Relaxed crystal structures

Bi6O8Te (R-3), relaxed in r2SCAN:
{"group": "R-3", "cell": {"a": 6.96, "c": 23.117}, "sites": [["Bi", "18f", 0.0015, 0.3182, 0.4373], ["O", "6c", 0, 0, 0.4239], ["O", "18f", 0.0604, 0.6431, 0.8036], ["Te", "3a", 0, 0, 0]]}

K3Bi7O9Se3 (P63), relaxed in r2SCAN:
{"group": "P6_3", "cell": {"a": 15.36, "c": 5.828}, "sites": [["Bi", "6c", 0.437, 0.1556, 0.7596], ["Bi", "6c", 0.397, 0.3764, 0.75], ["Bi", "2b", "2/3", "1/3", 0.391], ["O", "6c", 0.3482, 0.2212, 0.7401], ["O", "6c", 0.3455, 0.054, 0.5085], ["O", "6c", 0.3419, 0.0601, 0.01], ["K", "6c", 0.2947, 0.188, 0.2588], ["Se", "6c", 0.5361, 0.3791, 0.2084]]}

Rb3Bi7O9Se3 (P63), relaxed in r2SCAN:
{"group": "P6_3", "cell": {"a": 15.419, "c": 5.868}, "sites": [["Bi", "6c", 0.4404, 0.1662, 0.7714], ["Bi", "6c", 0.3947, 0.3815, 0.7596], ["Bi", "2b", "2/3", "1/3", 0.3837], ["O", "6c", 0.3461, 0.2257, 0.7538], ["O", "6c", 0.3545, 0.0637, 0.5163], ["O", "6c", 0.348, 0.0661, 0.0162], ["Rb", "6c", 0.2834, 0.1854, 0.2654], ["Se", "6c", 0.5352, 0.3766, 0.2018]]}

Rb3Bi7O9Te3 (P63), relaxed in r2SCAN:
{"group": "P6_3", "cell": {"a": 15.966, "c": 5.881}, "sites": [["Bi", "6c", 0.4245, 0.1513, 0.7714], ["Bi", "6c", 0.3862, 0.3653, 0.7662], ["Bi", "2b", "2/3", "1/3", 0.4551], ["O", "6c", 0.3384, 0.2147, 0.7652], ["O", "6c", 0.3375, 0.0548, 0.5211], ["O", "6c", 0.3359, 0.0575, 0.0223], ["Rb", "6c", 0.2757, 0.1755, 0.271], ["Te", "6c", 0.533, 0.3817, 0.2517]]}

Cs3Bi7O9Te3 (P63), relaxed in r2SCAN:
{"group": "P6_3", "cell": {"a": 15.954, "c": 5.898}, "sites": [["Bi", "6c", 0.4284, 0.1614, 0.7714], ["Bi", "6c", 0.3854, 0.3705, 0.765], ["Bi", "2b", "2/3", "1/3", 0.4449], ["O", "6c", 0.3359, 0.2183, 0.765], ["O", "6c", 0.3455, 0.0621, 0.5205], ["O", "6c", 0.343, 0.0644, 0.0207], ["Cs", "6c", 0.2539, 0.1654, 0.27], ["Te", "6c", 0.5277, 0.3755, 0.2472]]}

BiCuO2 (C2/c), relaxed in r2SCAN:
{"group": "C2/c", "cell": {"a": 11.628, "b": 4.531, "c": 5.873, "beta": 111.11}, "sites": [["Bi", "4e", 0, 0.2152, 0.25], ["Cu", "4c", 0.25, 0.25, 0], ["O", "8f", 0.1076, 0.0988, 1.0036]]}

Cs3Bi7O9Te3 (P-3), relaxed in r2SCAN:
{"group": "P-3", "cell": {"a": 15.954, "c": 5.892}, "sites": [["Bi", "6g", 0.4285, 0.162, 0.7576], ["Bi", "6g", 0.3853, 0.3707, 0.7431], ["Bi", "2d", "2/3", "1/3", 0.4318], ["O", "6g", 0.3357, 0.2186, 0.7498], ["O", "6g", 0.345, 0.0643, 0.5042], ["O", "6g", 0.3438, 0.0631, 0.0045], ["Cs", "6g", 0.2537, 0.1654, 0.2512], ["Te", "6g", 0.5275, 0.375, 0.2329]]}

Cs3Bi7O9Te3 (P63cm), relaxed in r2SCAN:
{"group": "P6_3cm", "cell": {"a": 10.532, "c": 14.977}, "sites": [["Bi", "2a", 0, 0, 0.995], ["Bi", "4b", "1/3", "2/3", 0.0222], ["Bi", "6c", 0.3219, 0, 0.0139], ["Bi", "2a", 0, 0, 0.2372], ["O", "6c", 0.1757, 0, 0.9207], ["O", "12d", 0.5051, 0.1683, 0.9456], ["Cs", "6c", 0.6488, 0, 0.8512], ["Te", "6c", 0.7514, 0, 0.1483]]}
